Relaxed structures from a DFT study of S on As's site at the antiphase boundary on (110) in AlAs (F-43m)

They can include metastable forms and reference structures, such as a clean host or a free molecule. Learned potentials proposed many of the starting structures, and made any amorphous part.

A guest at one site (Al108As107S, charge +1), relaxed in r2SCAN:
216
Lattice="0 11.3577 0 -12.0466 0 0 0 0 36.3408" pbc="T T T"
Al -10.039 3.058 0.905
Al -6.023 3.058 0.903
Al -2.008 3.058 0.903
As -8.031 4.475 0.89
As -4.016 4.476 0.89
As 0 4.475 0.89
Al -10.039 8.737 0.904
Al -6.024 8.737 0.904
Al -2.008 8.737 0.904
As -8.031 10.155 0.89
As -4.016 10.154 0.89
As 0 10.155 0.89
Al -8.031 0.221 2.887
Al -4.016 0.22 2.886
Al 0 0.221 2.887
As -10.039 1.636 2.927
As -6.023 1.636 2.925
As -2.008 1.636 2.925
Al -8.032 5.899 2.886
Al -4.016 5.9 2.886
Al 0 5.899 2.886
As -10.039 7.315 2.925
As -6.024 7.315 2.925
As -2.007 7.315 2.925
Al -10.039 3.078 4.929
Al -6.023 3.079 4.924
Al -2.008 3.079 4.924
As -8.031 4.482 4.882
As -4.016 4.484 4.881
As 0 4.482 4.882
Al -10.039 8.758 4.925
Al -6.024 8.758 4.926
Al -2.007 8.758 4.926
As -8.032 10.163 4.883
As -4.016 10.161 4.881
As 0 10.163 4.883
As -10.039 1.543 6.901
As -6.023 1.543 6.892
As -2.009 1.543 6.892
As -10.039 7.221 6.892
As -6.024 7.221 6.893
As -2.007 7.221 6.893
Al -8.03 0.085 6.982
Al -4.016 0.083 6.979
Al -0.001 0.085 6.982
Al -8.031 5.762 6.98
Al -4.016 5.763 6.98
Al 0 5.762 6.98
Al -8.029 4.172 8.961
Al -4.016 4.176 8.961
Al -0.002 4.172 8.96
Al -4.016 9.85 8.959
Al -8.032 9.851 8.96
Al 0 9.851 8.96
As -10.039 2.716 9.068
As -6.021 2.712 9.057
As -2.01 2.713 9.057
As -10.039 8.393 9.056
As -6.024 8.393 9.058
As -2.007 8.393 9.057
Al -10.039 1.174 11.023
Al -6.019 1.175 11.008
Al -2.012 1.175 11.008
Al -10.039 6.861 11.012
Al -6.026 6.865 11.017
Al -2.005 6.864 11.017
As -8.032 5.456 11.069
As -4.016 5.462 11.07
As 0.001 5.455 11.069
As -8.03 11.133 11.071
As -4.016 11.121 11.073
As -0.001 11.133 11.071
As -10.039 2.632 13.049
As -6.019 2.619 13.018
As -2.013 2.619 13.019
Al -8.021 4.036 13.046
Al -4.016 4.042 13.049
Al -0.01 4.036 13.046
As -10.039 8.301 13.029
As -6.036 8.298 13.041
As -1.996 8.298 13.041
Al -12.039 9.727 13.061
Al -8.04 9.727 13.061
Al -4.016 9.707 13.062
Al -10.039 1.198 15.031
Al -6.013 1.205 15.03
Al -2.018 1.205 15.03
Al -10.039 6.887 15.042
As -12.028 5.44 15.062
As -8.051 5.44 15.063
As -4.016 5.457 15.058
Al -6.027 6.871 15.052
Al -2.005 6.871 15.052
As -4.016 11.135 15.062
As -12.044 11.16 15.08
As -8.034 11.16 15.08
S -10.039 2.622 17.06
As -6.034 2.607 17.06
As -1.998 2.608 17.06
Al -8.016 4.046 17.06
Al -0.015 4.046 17.06
Al -4.016 4.054 17.06
As -10.039 8.298 17.06
As -6.027 8.296 17.06
As -2.005 8.296 17.06
Al -8.032 9.714 17.06
Al -4.016 9.717 17.06
Al 0 9.715 17.06
As -12.045 11.161 19.039
As -8.033 11.16 19.039
Al -10.039 1.197 19.09
Al -6.013 1.206 19.091
Al -2.018 1.206 19.09
As -12.028 5.44 19.058
As -8.051 5.44 19.057
As -4.016 5.457 19.062
Al -10.039 6.887 19.077
Al -6.027 6.871 19.068
Al -2.005 6.871 19.068
As -4.015 11.136 19.058
As -10.039 2.633 21.071
As -6.018 2.619 21.102
As -2.013 2.62 21.102
Al -8.02 4.036 21.074
Al -4.016 4.043 21.071
Al -0.011 4.036 21.074
As -10.039 8.301 21.09
As -6.036 8.298 21.078
As -1.996 8.297 21.079
Al -12.039 9.727 21.059
Al -8.04 9.727 21.059
Al -4.016 9.707 21.058
As -8.031 11.133 23.048
As -4.016 11.121 23.047
As -0.001 11.133 23.048
Al -10.039 1.175 23.096
Al -6.019 1.174 23.112
Al -2.013 1.175 23.112
As -8.032 5.456 23.051
As -4.016 5.463 23.051
As 0.001 5.456 23.051
Al -10.039 6.861 23.108
Al -6.026 6.865 23.103
Al -2.005 6.865 23.103
As -10.039 2.716 25.052
As -6.021 2.713 25.063
As -2.01 2.713 25.063
As -10.039 8.393 25.064
As -6.024 8.393 25.062
As -2.007 8.393 25.062
Al -8.03 4.171 25.159
Al -4.016 4.176 25.159
Al -0.002 4.172 25.159
Al -8.032 9.852 25.159
Al -4.016 9.85 25.161
Al 0 9.852 25.159
Al -8.031 0.085 27.138
Al -4.016 0.084 27.141
Al -0.001 0.085 27.138
Al -8.031 5.762 27.14
Al -4.016 5.763 27.14
Al 0 5.762 27.14
As -10.039 1.543 27.219
As -6.023 1.543 27.228
As -2.009 1.544 27.228
As -10.039 7.221 27.227
As -6.024 7.221 27.226
As -2.007 7.221 27.227
Al -10.039 3.079 29.191
Al -6.023 3.079 29.195
Al -2.008 3.079 29.195
As -8.031 4.483 29.238
As -4.016 4.484 29.239
As 0 4.483 29.238
Al -10.039 8.758 29.194
Al -6.024 8.758 29.194
Al -2.007 8.758 29.194
As -8.032 10.163 29.237
As -4.016 10.161 29.239
As 0 10.163 29.237
Al -8.031 0.221 31.233
Al -4.016 0.22 31.234
Al 0 0.221 31.233
As -10.039 1.637 31.192
As -6.023 1.636 31.195
As -2.008 1.636 31.195
Al -8.032 5.899 31.234
Al -4.016 5.9 31.234
Al 0 5.899 31.234
As -10.039 7.315 31.195
As -6.024 7.315 31.195
As -2.007 7.315 31.195
Al -10.039 3.058 33.215
Al -6.023 3.058 33.216
Al -2.008 3.058 33.216
As -8.031 4.475 33.23
As -4.016 4.476 33.23
As 0 4.475 33.23
Al -10.039 8.737 33.216
Al -6.024 8.737 33.216
Al -2.008 8.737 33.216
As -8.031 10.155 33.229
As -4.016 10.154 33.23
As 0 10.155 33.229
Al -8.031 0.218 35.23
Al -4.016 0.218 35.23
Al 0 0.218 35.23
As -10.039 1.638 35.23
As -6.023 1.638 35.23
As -2.008 1.638 35.23
Al -8.031 5.897 35.23
Al -4.016 5.897 35.23
Al 0 5.897 35.23
As -10.039 7.317 35.23
As -6.024 7.317 35.23
As -2.008 7.317 35.23
